Relaxed structures from a DFT study of AlEt3 adsorbed on bare Pt(111)

They can include metastable forms and reference structures, such as a clean host or a free molecule. Learned potentials proposed many of the starting structures, and made any amorphous part.

A slab (AlC6H15Pt64), relaxed in r2SCAN+rVV10 with the first 32 atoms held:
86
Lattice="11.1024 0 0 -5.5512 9.615 0 0 0 28" pbc="T T F"
Pt 0 1.603 5
Pt 2.776 1.603 5
Pt 5.551 1.603 5
Pt 8.327 1.603 5
Pt -1.388 4.006 5
Pt 1.388 4.006 5
Pt 4.163 4.006 5
Pt 6.939 4.006 5
Pt -2.776 6.41 5
Pt 0 6.41 5
Pt 2.776 6.41 5
Pt 5.551 6.41 5
Pt -4.163 8.814 5
Pt -1.388 8.814 5
Pt 1.388 8.814 5
Pt 4.163 8.814 5
Pt 1.388 0.801 7.266
Pt 4.163 0.801 7.266
Pt 6.939 0.801 7.266
Pt 9.715 0.801 7.266
Pt 0 3.205 7.266
Pt 2.776 3.205 7.266
Pt 5.551 3.205 7.266
Pt 8.327 3.205 7.266
Pt -1.388 5.609 7.266
Pt 1.388 5.609 7.266
Pt 4.163 5.609 7.266
Pt 6.939 5.609 7.266
Pt -2.776 8.012 7.266
Pt 0 8.012 7.266
Pt 2.776 8.012 7.266
Pt 5.551 8.012 7.266
Pt 0.014 0.014 9.504
Pt 2.78 0.007 9.489
Pt 5.555 0.003 9.499
Pt 8.337 -0.001 9.492
Pt -1.372 2.411 9.492
Pt 1.38 2.449 9.55
Pt 4.162 2.413 9.499
Pt 6.949 2.414 9.502
Pt -2.762 4.822 9.494
Pt 5.549 4.821 9.493
Pt -4.143 7.22 9.503
Pt 4.165 7.214 9.495
Pt 0.041 4.831 9.643
Pt 2.75 4.806 9.565
Pt -1.35 7.186 9.562
Pt 1.375 7.204 9.558
Pt 0.005 1.596 11.796
Pt 2.788 1.605 11.765
Pt 5.562 1.624 11.782
Pt 8.333 1.604 11.784
Pt -1.462 3.968 11.753
Pt 4.206 4.03 11.766
Pt 6.932 4.025 11.783
Pt -2.787 6.428 11.803
Pt 5.573 6.438 11.789
Pt 2.838 6.458 11.784
Pt -4.147 8.831 11.795
Pt 4.191 8.835 11.793
Pt -1.392 8.852 11.765
Pt 1.428 8.872 11.77
Pt 1.444 4.004 12.128
Pt 0.038 6.511 12.093
Al -0.417 4.703 13.733
H 1.155 7.643 14.122
H 2.188 2.596 14.168
C 1.916 3.656 14.161
H 3.987 4.29 14.248
C 0.272 6.997 14.15
H -1.097 8.658 14.309
H 2.855 5.582 14.617
H 8.855 2.44 14.72
C 3.031 4.51 14.735
H 0.622 6.168 14.802
H -1.829 7.124 14.761
C -0.903 7.701 14.806
H 1.052 3.692 14.852
H -0.676 2.129 15.435
C -1.262 4.247 15.444
C -1.576 2.747 15.527
H -2.194 4.821 15.502
H 3.146 4.297 15.805
H -0.675 7.905 15.858
H -0.654 4.566 16.299
H 9.048 2.485 16.475

A slab (AlC6H15Pt64), relaxed in r2SCAN+rVV10 with the first 32 atoms held:
86
Lattice="11.1024 0 0 -5.5512 9.615 0 0 0 28" pbc="T T F"
Pt 0 1.603 5
Pt 2.776 1.603 5
Pt 5.551 1.603 5
Pt 8.327 1.603 5
Pt -1.388 4.006 5
Pt 1.388 4.006 5
Pt 4.163 4.006 5
Pt 6.939 4.006 5
Pt -2.776 6.41 5
Pt 0 6.41 5
Pt 2.776 6.41 5
Pt 5.551 6.41 5
Pt -4.163 8.814 5
Pt -1.388 8.814 5
Pt 1.388 8.814 5
Pt 4.163 8.814 5
Pt 1.388 0.801 7.266
Pt 4.163 0.801 7.266
Pt 6.939 0.801 7.266
Pt 9.715 0.801 7.266
Pt 0 3.205 7.266
Pt 2.776 3.205 7.266
Pt 5.551 3.205 7.266
Pt 8.327 3.205 7.266
Pt -1.388 5.609 7.266
Pt 1.388 5.609 7.266
Pt 4.163 5.609 7.266
Pt 6.939 5.609 7.266
Pt -2.776 8.012 7.266
Pt 0 8.012 7.266
Pt 2.776 8.012 7.266
Pt 5.551 8.012 7.266
Pt 2.781 0.001 9.489
Pt 5.551 0.023 9.515
Pt 8.321 0.003 9.504
Pt 1.391 2.406 9.496
Pt 6.926 2.419 9.542
Pt 9.701 2.409 9.508
Pt -0.005 4.81 9.498
Pt 2.796 4.798 9.542
Pt 8.303 4.8 9.518
Pt -1.395 7.213 9.499
Pt 1.395 7.214 9.501
Pt 4.181 7.192 9.545
Pt 6.917 7.186 9.532
Pt 5.549 9.614 9.498
Pt 4.181 2.438 9.555
Pt 5.525 4.816 9.61
Pt 0.008 1.611 11.778
Pt 2.771 1.595 11.763
Pt 8.38 1.578 11.825
Pt -1.382 4.018 11.791
Pt 1.37 4.017 11.775
Pt -2.762 6.419 11.783
Pt -0.004 6.415 11.788
Pt 2.76 6.414 11.793
Pt -4.151 8.827 11.76
Pt -1.385 8.808 11.789
Pt 1.384 8.802 11.791
Pt 4.16 8.813 11.77
Pt 5.516 1.575 11.874
Pt 6.932 4.061 11.863
Pt 5.557 6.45 12.03
Pt 4.114 4.001 12.062
Al 7.002 2.367 13.637
C 3.863 3.971 14.121
C 5.759 6.735 14.076
H 6.738 7.203 14.211
H 4.66 8.589 14.342
H 3.437 1.861 14.445
H 1.995 2.89 14.369
H 3.425 4.944 14.353
H 4.88 3.951 14.519
H 5.803 5.724 14.48
H 3.672 7.139 14.563
C 3.037 2.847 14.7
C 4.669 7.559 14.72
H -1.885 3.433 15.404
H 7.919 4.605 15.526
C 7.232 2.526 15.572
H 3.037 2.93 15.796
H 4.845 7.61 15.803
H 7.576 1.557 15.949
C 8.255 3.629 15.884
H 6.273 2.724 16.061
H 8.435 3.715 16.959

A slab (AlC6H15Pt64), relaxed in r2SCAN+rVV10 with the first 32 atoms held:
86
Lattice="11.1024 0 0 -5.5512 9.615 0 0 0 28" pbc="T T F"
Pt 0 1.603 5
Pt 2.776 1.603 5
Pt 5.551 1.603 5
Pt 8.327 1.603 5
Pt -1.388 4.006 5
Pt 1.388 4.006 5
Pt 4.163 4.006 5
Pt 6.939 4.006 5
Pt -2.776 6.41 5
Pt 0 6.41 5
Pt 2.776 6.41 5
Pt 5.551 6.41 5
Pt -4.163 8.814 5
Pt -1.388 8.814 5
Pt 1.388 8.814 5
Pt 4.163 8.814 5
Pt 1.388 0.801 7.266
Pt 4.163 0.801 7.266
Pt 6.939 0.801 7.266
Pt 9.715 0.801 7.266
Pt 0 3.205 7.266
Pt 2.776 3.205 7.266
Pt 5.551 3.205 7.266
Pt 8.327 3.205 7.266
Pt -1.388 5.609 7.266
Pt 1.388 5.609 7.266
Pt 4.163 5.609 7.266
Pt 6.939 5.609 7.266
Pt -2.776 8.012 7.266
Pt 0 8.012 7.266
Pt 2.776 8.012 7.266
Pt 5.551 8.012 7.266
Pt 1.383 2.414 9.503
Pt 4.161 2.401 9.501
Pt 6.938 2.406 9.499
Pt 9.709 2.411 9.499
Pt -2.773 4.83 9.547
Pt 0.004 4.821 9.534
Pt 2.759 4.82 9.527
Pt 5.542 4.806 9.505
Pt -4.145 7.2 9.535
Pt -1.395 7.194 9.549
Pt 4.152 7.209 9.502
Pt -2.77 9.613 9.498
Pt 0.015 9.595 9.541
Pt 2.754 9.601 9.536
Pt 5.543 9.612 9.496
Pt 1.372 7.23 9.575
Pt -0.005 1.597 11.784
Pt 2.766 1.595 11.784
Pt 5.533 1.609 11.78
Pt 8.329 1.61 11.774
Pt -1.408 3.993 11.8
Pt 4.165 3.998 11.794
Pt 6.929 3.999 11.779
Pt 2.802 6.435 11.846
Pt 5.535 6.42 11.773
Pt -4.176 8.819 11.78
Pt -1.401 8.81 11.777
Pt 4.165 8.819 11.787
Pt 1.378 3.949 11.854
Pt -0.031 6.421 11.889
Pt -2.795 6.407 12.012
Pt 1.382 8.856 12.038
Al 1.428 5.55 13.657
C -2.847 6.457 14.083
C 1.492 9.079 14.096
H 7.537 0.427 14.252
H -2.764 7.518 14.333
H -1.932 5.945 14.394
H 6.107 6.326 14.383
H 2.176 8.294 14.431
H 5.042 0.207 14.484
H 6.941 4.768 14.464
H -0.353 8.07 14.648
C 7.03 5.831 14.705
C 0.16 9.021 14.808
H 3.748 4.758 15.438
H 3.684 6.51 15.511
C 1.714 5.558 15.59
H 7.09 5.924 15.799
C 3.22 5.598 15.896
H 0.322 9.138 15.888
H 1.256 4.656 16.01
H 1.199 6.41 16.044
H 3.411 5.56 16.972

A slab (AlC6H15Pt64), relaxed in r2SCAN+rVV10 with the first 32 atoms held:
86
Lattice="11.1024 0 0 -5.5512 9.615 0 0 0 28" pbc="T T F"
Pt 0 1.603 5
Pt 2.776 1.603 5
Pt 5.551 1.603 5
Pt 8.327 1.603 5
Pt -1.388 4.006 5
Pt 1.388 4.006 5
Pt 4.163 4.006 5
Pt 6.939 4.006 5
Pt -2.776 6.41 5
Pt 0 6.41 5
Pt 2.776 6.41 5
Pt 5.551 6.41 5
Pt -4.163 8.814 5
Pt -1.388 8.814 5
Pt 1.388 8.814 5
Pt 4.163 8.814 5
Pt 1.388 0.801 7.266
Pt 4.163 0.801 7.266
Pt 6.939 0.801 7.266
Pt 9.715 0.801 7.266
Pt 0 3.205 7.266
Pt 2.776 3.205 7.266
Pt 5.551 3.205 7.266
Pt 8.327 3.205 7.266
Pt -1.388 5.609 7.266
Pt 1.388 5.609 7.266
Pt 4.163 5.609 7.266
Pt 6.939 5.609 7.266
Pt -2.776 8.012 7.266
Pt 0 8.012 7.266
Pt 2.776 8.012 7.266
Pt 5.551 8.012 7.266
Pt 8.318 0.001 9.496
Pt 11.079 0.036 9.548
Pt 4.14 2.395 9.502
Pt 6.935 2.391 9.495
Pt 2.764 4.798 9.48
Pt 5.55 4.798 9.492
Pt 8.347 4.769 9.545
Pt -1.397 7.198 9.506
Pt 1.372 7.194 9.502
Pt 4.158 7.21 9.491
Pt 6.932 7.202 9.488
Pt -2.792 9.612 9.506
Pt -0.011 9.606 9.501
Pt 1.348 2.386 9.576
Pt -0.033 4.785 9.566
Pt -1.371 2.42 9.652
Pt 2.767 1.582 11.803
Pt 5.516 1.581 11.783
Pt 8.265 1.563 11.783
Pt 4.149 3.995 11.779
Pt 6.885 3.986 11.765
Pt 1.438 4.05 11.776
Pt -2.809 6.402 11.766
Pt -0.021 6.417 11.799
Pt 2.763 6.399 11.78
Pt 5.529 6.389 11.788
Pt -4.181 8.77 11.761
Pt -1.413 8.798 11.787
Pt 1.352 8.792 11.786
Pt 4.112 8.752 11.769
Pt -0.05 1.493 12.111
Pt -1.461 4.01 12.139
Al 0.403 3.304 13.755
H 9.962 0.324 14.127
C -0.269 0.984 14.162
C -1.921 4.356 14.172
H -2.22 5.408 14.174
H 7.126 3.677 14.272
H -4.386 8.987 14.259
H 8.287 2.409 14.639
C 0.916 0.289 14.806
H 1.818 0.905 14.825
H -0.628 1.802 14.822
C 8.09 3.477 14.755
H -1.052 4.351 14.855
H 2.255 3.314 15.422
C 1.234 3.709 15.485
H 1.358 4.801 15.465
H 0.668 0.006 15.835
H 7.978 3.69 15.826
C 0.567 3.273 16.79
H 0.502 2.186 16.869
H -0.451 3.664 16.884
H 1.123 3.625 17.664

A slab (AlC6H15Pt64), relaxed in r2SCAN+rVV10 with the first 32 atoms held:
86
Lattice="11.1024 0 0 -5.5512 9.615 0 0 0 28" pbc="T T F"
Pt 0 1.603 5
Pt 2.776 1.603 5
Pt 5.551 1.603 5
Pt 8.327 1.603 5
Pt -1.388 4.006 5
Pt 1.388 4.006 5
Pt 4.163 4.006 5
Pt 6.939 4.006 5
Pt -2.776 6.41 5
Pt 0 6.41 5
Pt 2.776 6.41 5
Pt 5.551 6.41 5
Pt -4.163 8.814 5
Pt -1.388 8.814 5
Pt 1.388 8.814 5
Pt 4.163 8.814 5
Pt 1.388 0.801 7.266
Pt 4.163 0.801 7.266
Pt 6.939 0.801 7.266
Pt 9.715 0.801 7.266
Pt 0 3.205 7.266
Pt 2.776 3.205 7.266
Pt 5.551 3.205 7.266
Pt 8.327 3.205 7.266
Pt -1.388 5.609 7.266
Pt 1.388 5.609 7.266
Pt 4.163 5.609 7.266
Pt 6.939 5.609 7.266
Pt -2.776 8.012 7.266
Pt 0 8.012 7.266
Pt 2.776 8.012 7.266
Pt 5.551 8.012 7.266
Pt 0.001 0 9.502
Pt -1.386 2.407 9.509
Pt 1.386 2.409 9.508
Pt 4.162 2.403 9.504
Pt 6.941 2.402 9.504
Pt -2.771 4.808 9.51
Pt -0.003 4.814 9.527
Pt 2.774 4.81 9.51
Pt 5.553 4.809 9.504
Pt -4.157 7.211 9.508
Pt -1.379 7.211 9.526
Pt 1.385 7.204 9.527
Pt 4.161 7.211 9.509
Pt -2.772 9.612 9.508
Pt 0 9.611 9.51
Pt 2.773 9.61 9.508
Pt 0.004 1.593 11.791
Pt 2.776 1.61 11.788
Pt 5.553 1.609 11.782
Pt 8.323 1.597 11.788
Pt -1.385 3.992 11.801
Pt 1.389 4.001 11.796
Pt 4.172 4.002 11.782
Pt 6.935 4.003 11.782
Pt -2.777 6.414 11.795
Pt 2.79 6.418 11.8
Pt 5.561 6.408 11.787
Pt -4.17 8.817 11.791
Pt -1.398 8.819 11.799
Pt 1.395 8.815 11.797
Pt 4.173 8.82 11.791
Pt 0.002 6.41 11.881
H -1.571 3.868 13.917
H 3.029 6.316 13.924
H -1.408 9.067 13.942
H 1.444 4.236 14.311
H -2.578 6.277 14.334
H 1.188 8.741 14.282
Al 0.024 6.416 14.475
H 4.92 0.665 14.949
H 8.109 3.916 14.949
C -1.96 4.276 14.891
H 3.696 5.044 14.937
C 2.87 5.761 14.889
C 0.4 8.326 14.94
C -0.837 9.205 14.898
C 1.488 5.136 14.951
C -1.813 5.784 14.96
H -1.367 3.765 15.654
H 3.018 6.517 15.665
H -1.552 8.95 15.684
H 0.839 8.337 15.948
H 1.282 4.773 15.969
H -2.007 6.137 15.984

A slab (AlC6H15Pt64), relaxed in r2SCAN+rVV10 with the first 32 atoms held:
86
Lattice="11.1024 0 0 -5.5512 9.615 0 0 0 28" pbc="T T F"
Pt 0 1.603 5
Pt 2.776 1.603 5
Pt 5.551 1.603 5
Pt 8.327 1.603 5
Pt -1.388 4.006 5
Pt 1.388 4.006 5
Pt 4.163 4.006 5
Pt 6.939 4.006 5
Pt -2.776 6.41 5
Pt 0 6.41 5
Pt 2.776 6.41 5
Pt 5.551 6.41 5
Pt -4.163 8.814 5
Pt -1.388 8.814 5
Pt 1.388 8.814 5
Pt 4.163 8.814 5
Pt 1.388 0.801 7.266
Pt 4.163 0.801 7.266
Pt 6.939 0.801 7.266
Pt 9.715 0.801 7.266
Pt 0 3.205 7.266
Pt 2.776 3.205 7.266
Pt 5.551 3.205 7.266
Pt 8.327 3.205 7.266
Pt -1.388 5.609 7.266
Pt 1.388 5.609 7.266
Pt 4.163 5.609 7.266
Pt 6.939 5.609 7.266
Pt -2.776 8.012 7.266
Pt 0 8.012 7.266
Pt 2.776 8.012 7.266
Pt 5.551 8.012 7.266
Pt -1.372 2.385 9.538
Pt 1.368 2.39 9.537
Pt 4.162 2.407 9.497
Pt 6.949 2.402 9.5
Pt -2.771 4.803 9.501
Pt 0.006 4.813 9.501
Pt 2.776 4.818 9.507
Pt 5.55 4.816 9.511
Pt -1.386 7.211 9.501
Pt 1.397 7.235 9.549
Pt 4.168 7.221 9.541
Pt 6.931 7.219 9.51
Pt -2.777 9.614 9.5
Pt 0.023 9.608 9.534
Pt 11.088 0.013 9.555
Pt 2.764 9.594 9.566
Pt 2.792 1.603 11.781
Pt 5.553 1.609 11.781
Pt 8.329 1.61 11.784
Pt -1.386 4.011 11.782
Pt 1.396 4.007 11.778
Pt 4.172 3.994 11.791
Pt 6.951 3.996 11.788
Pt -2.757 6.41 11.787
Pt -0.002 6.409 11.785
Pt 2.738 6.383 11.837
Pt 5.617 6.375 11.841
Pt -4.146 8.817 11.79
Pt -1.392 8.817 11.775
Pt 4.173 8.848 11.875
Pt 0.016 1.616 12.012
Pt 1.363 8.828 12.038
Al 4.2 7.144 13.634
C -0.001 1.675 14.083
C 1.11 8.854 14.096
H 0.03 8.928 14.25
H -0.96 2.135 14.334
H -0.019 0.625 14.387
H 1.192 3.464 14.394
H 1.43 7.863 14.432
H 7.052 1.338 14.485
H 2.12 1.959 14.463
H 8.476 0.305 14.644
C 1.156 2.415 14.709
C 7.397 0.351 14.807
H 3.735 4.734 15.404
H 2.248 5.662 15.483
C 4.054 6.895 15.568
H 1.047 2.402 15.802
H 7.216 0.271 15.887
C 3.27 5.608 15.867
H 5.065 6.841 15.985
H 3.573 7.764 16.027
H 3.209 5.417 16.942

A slab (AlC6H15Pt64), relaxed in rev-vdW-DF2 with the first 32 atoms held:
86
Lattice="11.1835 0 0 -5.5917 9.6852 0 0 0 28.2044" pbc="T T F"
Pt 0 1.615 5.037
Pt 2.796 1.615 5.037
Pt 5.591 1.615 5.037
Pt 8.388 1.615 5.037
Pt -1.398 4.035 5.037
Pt 1.398 4.035 5.037
Pt 4.193 4.035 5.037
Pt 6.99 4.035 5.037
Pt -2.796 6.457 5.037
Pt 0 6.457 5.037
Pt 2.796 6.457 5.037
Pt 5.592 6.457 5.037
Pt -4.193 8.878 5.037
Pt -1.398 8.878 5.037
Pt 1.398 8.878 5.037
Pt 4.193 8.878 5.037
Pt 1.398 0.807 7.319
Pt 4.193 0.807 7.319
Pt 6.99 0.807 7.319
Pt 9.786 0.807 7.319
Pt 0 3.228 7.319
Pt 2.796 3.228 7.319
Pt 5.592 3.228 7.319
Pt 8.388 3.228 7.319
Pt -1.398 5.65 7.319
Pt 1.398 5.65 7.319
Pt 4.193 5.65 7.319
Pt 6.99 5.65 7.319
Pt -2.796 8.07 7.319
Pt 0 8.07 7.319
Pt 2.796 8.07 7.319
Pt 5.592 8.07 7.319
Pt 0.001 0 9.572
Pt -1.396 2.425 9.577
Pt 1.395 2.426 9.576
Pt 4.192 2.421 9.573
Pt 6.991 2.419 9.573
Pt -2.791 4.843 9.579
Pt 2.794 4.846 9.579
Pt 5.593 4.845 9.573
Pt -0.004 4.853 9.598
Pt -4.188 7.264 9.576
Pt -1.387 7.262 9.598
Pt 1.392 7.255 9.598
Pt 4.19 7.263 9.577
Pt -2.793 9.682 9.577
Pt -0.001 9.681 9.579
Pt 2.793 9.68 9.576
Pt 0.003 1.607 11.873
Pt 2.795 1.622 11.869
Pt 5.593 1.62 11.864
Pt 8.383 1.609 11.869
Pt -1.396 4.022 11.884
Pt 1.397 4.032 11.876
Pt 4.2 4.032 11.864
Pt 6.985 4.033 11.864
Pt -2.797 6.46 11.876
Pt 2.808 6.464 11.884
Pt 5.6 6.455 11.869
Pt -4.201 8.88 11.873
Pt -1.409 8.884 11.883
Pt 1.403 8.878 11.876
Pt 4.2 8.884 11.873
Pt 0.001 6.457 11.992
H -1.607 3.868 14.049
H 3.059 6.355 14.049
H -1.431 9.152 14.047
H 1.492 4.299 14.559
H -2.604 6.254 14.557
Al 0.008 6.46 14.597
H 1.135 8.826 14.555
C -1.92 4.25 15.065
C 1.519 5.239 15.147
C -1.805 5.761 15.146
C 2.885 5.894 15.066
C 0.309 8.379 15.144
C -0.943 9.233 15.064
H 4.83 0.629 15.196
H 8.236 3.868 15.197
H 3.73 5.196 15.198
H -1.26 3.736 15.782
H 3 6.724 15.781
H -1.718 8.917 15.78
H 1.278 4.959 16.192
H -1.927 6.111 16.191
H 0.674 8.311 16.189

A slab (AlC6H15Pt64), relaxed in vdW-DF2 with the first 32 atoms held:
86
Lattice="11.6431 0 0 -5.8215 10.0832 0 0 0 29.3636" pbc="T T F"
Pt 0 1.681 5.243
Pt 2.911 1.681 5.243
Pt 5.821 1.681 5.243
Pt 8.732 1.681 5.243
Pt -1.456 4.201 5.243
Pt 1.456 4.201 5.243
Pt 4.366 4.201 5.243
Pt 7.277 4.201 5.243
Pt -2.911 6.722 5.243
Pt 0 6.722 5.243
Pt 2.911 6.722 5.243
Pt 5.821 6.722 5.243
Pt -4.366 9.243 5.243
Pt -1.456 9.243 5.243
Pt 1.456 9.243 5.243
Pt 4.366 9.243 5.243
Pt 1.456 0.84 7.62
Pt 4.366 0.84 7.62
Pt 7.277 0.84 7.62
Pt 10.188 0.84 7.62
Pt 0 3.361 7.62
Pt 2.911 3.361 7.62
Pt 5.821 3.361 7.62
Pt 8.732 3.361 7.62
Pt -1.456 5.882 7.62
Pt 1.456 5.882 7.62
Pt 4.366 5.882 7.62
Pt 7.277 5.882 7.62
Pt -2.911 8.402 7.62
Pt 0 8.402 7.62
Pt 2.911 8.402 7.62
Pt 5.821 8.402 7.62
Pt -0.001 0 9.965
Pt -1.453 2.526 9.967
Pt 1.45 2.529 9.968
Pt 4.363 2.519 9.966
Pt 7.279 2.519 9.965
Pt -2.909 5.043 9.968
Pt 2.907 5.043 9.969
Pt 5.821 5.045 9.966
Pt -0.001 5.064 9.996
Pt -4.358 7.562 9.969
Pt -1.436 7.551 9.996
Pt 1.435 7.551 9.996
Pt 4.359 7.562 9.968
Pt -2.908 10.077 9.967
Pt 0 10.08 9.968
Pt 2.906 10.075 9.968
Pt -0.001 1.675 12.369
Pt 2.909 1.684 12.365
Pt 5.821 1.683 12.359
Pt 8.729 1.678 12.365
Pt -1.45 4.198 12.362
Pt 1.447 4.201 12.368
Pt 4.367 4.2 12.359
Pt 7.273 4.2 12.359
Pt -2.909 6.728 12.368
Pt 2.908 6.73 12.362
Pt 5.823 6.721 12.365
Pt -4.373 9.246 12.369
Pt -1.463 9.239 12.361
Pt 1.457 9.237 12.368
Pt 4.37 9.246 12.369
Pt -0.002 6.722 12.598
H -1.831 4.1 14.947
H 3.174 6.457 14.945
H -1.372 9.615 14.943
H 1.427 4.554 15.142
H -2.607 6.566 15.133
H 1.151 9.056 15.141
Al -0.01 6.725 15.351
C 1.456 5.411 15.832
C -1.883 6.114 15.827
C 0.394 8.653 15.831
C -2.084 4.588 15.901
C 2.878 6.001 15.902
C -0.829 9.589 15.9
H 5.272 0.542 16.125
H 8.521 4.313 16.123
H 3.635 5.241 16.13
H -1.448 4.132 16.666
H 2.954 6.785 16.661
H -1.545 9.264 16.66
H 1.161 5.014 16.815
H -2.084 6.571 16.808
H 0.885 8.597 16.814

A slab (AlC6H15Pt64), relaxed in rev-vdW-DF2 with the first 32 atoms held:
86
Lattice="11.1835 0 0 -5.5917 9.6852 0 0 0 28.2044" pbc="T T F"
Pt 0 1.615 5.037
Pt 2.796 1.615 5.037
Pt 5.591 1.615 5.037
Pt 8.388 1.615 5.037
Pt -1.398 4.035 5.037
Pt 1.398 4.035 5.037
Pt 4.193 4.035 5.037
Pt 6.99 4.035 5.037
Pt -2.796 6.457 5.037
Pt 0 6.457 5.037
Pt 2.796 6.457 5.037
Pt 5.592 6.457 5.037
Pt -4.193 8.878 5.037
Pt -1.398 8.878 5.037
Pt 1.398 8.878 5.037
Pt 4.193 8.878 5.037
Pt 1.398 0.807 7.319
Pt 4.193 0.807 7.319
Pt 6.99 0.807 7.319
Pt 9.786 0.807 7.319
Pt 0 3.228 7.319
Pt 2.796 3.228 7.319
Pt 5.592 3.228 7.319
Pt 8.388 3.228 7.319
Pt -1.398 5.65 7.319
Pt 1.398 5.65 7.319
Pt 4.193 5.65 7.319
Pt 6.99 5.65 7.319
Pt -2.796 8.07 7.319
Pt 0 8.07 7.319
Pt 2.796 8.07 7.319
Pt 5.592 8.07 7.319
Pt 2.794 0 9.569
Pt 11.171 0.013 9.622
Pt -1.381 2.403 9.605
Pt 1.378 2.409 9.606
Pt 4.191 2.424 9.567
Pt 6.998 2.42 9.569
Pt -2.792 4.839 9.571
Pt 0.006 4.848 9.57
Pt 5.59 4.849 9.579
Pt 2.797 4.852 9.576
Pt -1.396 7.264 9.571
Pt 1.406 7.287 9.616
Pt 4.197 7.273 9.607
Pt 6.983 7.272 9.578
Pt 0.021 9.678 9.603
Pt 2.783 9.665 9.631
Pt 2.811 1.615 11.864
Pt 5.592 1.622 11.864
Pt 8.388 1.623 11.863
Pt -1.397 4.041 11.865
Pt 1.404 4.037 11.862
Pt 4.201 4.024 11.875
Pt 7.002 4.024 11.873
Pt 2.757 6.43 11.918
Pt 5.66 6.42 11.915
Pt -2.777 6.457 11.872
Pt -0.004 6.455 11.868
Pt -4.177 8.882 11.875
Pt -1.404 8.881 11.858
Pt 4.201 8.917 11.947
Pt 0.016 1.63 12.095
Pt 1.371 8.893 12.12
Al 4.24 7.202 13.722
C -0.01 1.678 14.184
C 1.109 8.898 14.195
H 0.019 8.924 14.341
H -0.968 2.16 14.432
H -0.052 0.618 14.479
H 1.222 3.448 14.526
H 1.471 7.912 14.526
H 6.989 1.333 14.611
H 2.124 1.911 14.586
H 8.473 0.363 14.761
C 1.161 2.389 14.828
C 7.385 0.354 14.921
H 3.875 4.821 15.638
H 2.36 5.73 15.727
C 4.152 7.002 15.679
H 1.039 2.363 15.929
H 7.204 0.248 16.008
C 3.405 5.717 16.073
H 5.19 6.986 16.053
H 3.673 7.893 16.116
H 3.389 5.582 17.167

A slab (AlC6H15Pt64), relaxed in vdW-DF2 with the first 32 atoms held:
86
Lattice="11.6431 0 0 -5.8215 10.0832 0 0 0 29.3636" pbc="T T F"
Pt 0 1.681 5.243
Pt 2.911 1.681 5.243
Pt 5.821 1.681 5.243
Pt 8.732 1.681 5.243
Pt -1.456 4.201 5.243
Pt 1.456 4.201 5.243
Pt 4.366 4.201 5.243
Pt 7.277 4.201 5.243
Pt -2.911 6.722 5.243
Pt 0 6.722 5.243
Pt 2.911 6.722 5.243
Pt 5.821 6.722 5.243
Pt -4.366 9.243 5.243
Pt -1.456 9.243 5.243
Pt 1.456 9.243 5.243
Pt 4.366 9.243 5.243
Pt 1.456 0.84 7.62
Pt 4.366 0.84 7.62
Pt 7.277 0.84 7.62
Pt 10.188 0.84 7.62
Pt 0 3.361 7.62
Pt 2.911 3.361 7.62
Pt 5.821 3.361 7.62
Pt 8.732 3.361 7.62
Pt -1.456 5.882 7.62
Pt 1.456 5.882 7.62
Pt 4.366 5.882 7.62
Pt 7.277 5.882 7.62
Pt -2.911 8.402 7.62
Pt 0 8.402 7.62
Pt 2.911 8.402 7.62
Pt 5.821 8.402 7.62
Pt 11.619 0.017 10.032
Pt -1.431 2.488 10.01
Pt 1.42 2.497 10.009
Pt 4.362 2.519 9.952
Pt 7.295 2.514 9.958
Pt -2.904 5.033 9.961
Pt 0.009 5.048 9.959
Pt 2.91 5.057 9.964
Pt 5.818 5.053 9.968
Pt -1.45 7.562 9.959
Pt 1.471 7.596 10.021
Pt 4.37 7.58 10.018
Pt 7.264 7.576 9.969
Pt -2.913 10.081 9.956
Pt 0.037 10.07 10.002
Pt 2.897 10.052 10.047
Pt 1.466 4.197 12.347
Pt -1.462 9.249 12.345
Pt 2.927 1.682 12.357
Pt 5.821 1.686 12.355
Pt 8.738 1.684 12.361
Pt -1.451 4.202 12.358
Pt 4.377 4.182 12.361
Pt 7.293 4.181 12.366
Pt -2.882 6.722 12.364
Pt 0.001 6.721 12.362
Pt 2.86 6.684 12.44
Pt 5.918 6.667 12.439
Pt -4.349 9.25 12.365
Pt 4.38 9.285 12.5
Pt 0.023 1.7 12.717
Pt 1.416 9.267 12.739
Al 4.421 7.468 14.219
C -0.026 1.729 14.848
C 1.148 9.266 14.855
H 0.068 9.332 14.988
H 0.018 0.674 15.125
H -1.016 2.126 15.079
H 1.059 3.589 15.234
H 1.479 8.274 15.167
H 7.343 1.288 15.304
H 2.076 2.14 15.288
H 8.778 0.266 15.458
C 1.084 2.535 15.518
C 7.696 0.299 15.603
H 4.097 5.054 16.173
H 2.561 5.912 16.23
C 4.314 7.247 16.187
H 0.946 2.481 16.608
C 3.594 5.931 16.589
H 5.336 7.26 16.581
H 3.802 8.114 16.616
H 7.501 0.186 16.679
H 3.569 5.813 17.676
